Relaxed crystal structures

Rb6Mn3Cl14 (P3), relaxed in r2SCAN+U:
{"group": "P3", "cell": {"a": 11.52, "c": 6.736}, "sites": [["Rb", "3d", 0.0475, 0.4645, 0], ["Rb", "3d", 0.2834, 0.2032, 0.5153], ["Mn", "1a", 0, 0, 0.0831], ["Mn", "1b", "1/3", "2/3", 0.5736], ["Mn", "1c", "2/3", "1/3", 0.7477], ["Cl", "1a", 0, 0, 0.7328], ["Cl", "1b", "1/3", "2/3", 0.2231], ["Cl", "3d", 0.0598, 0.2145, 0.2138], ["Cl", "3d", 0.186, 0.7348, 0.707], ["Cl", "3d", 0.4799, 0.2689, 0.9442], ["Cl", "3d", 0.5428, 0.147, 0.5527]]}

FeIrO4 (I41md), relaxed in r2SCAN+U:
{"group": "I4_1md", "cell": {"a": 6.394, "c": 6.204}, "sites": [["Fe", "4a", 0, 0, 0], ["Ir", "4a", 0, 0, 0.4851], ["O", "8b", 0, 0.1957, 0.2443], ["O", "8b", 0, 0.1983, 0.7328]]}

BaNiF4 (Cmc21), relaxed in r2SCAN+U:
{"group": "Cmc2_1", "cell": {"a": 4.171, "b": 14.468, "c": 5.801}, "sites": [["Ba", "4a", 0, 0.1453, 0], ["Ni", "4a", 0, 0.4117, 0.0376], ["F", "4a", 0, 0.0803, 0.542], ["F", "4a", 0, 0.3014, 0.2375], ["F", "4a", 0, 0.3318, 0.7663], ["F", "4a", 0, 0.4739, 0.3517]]}
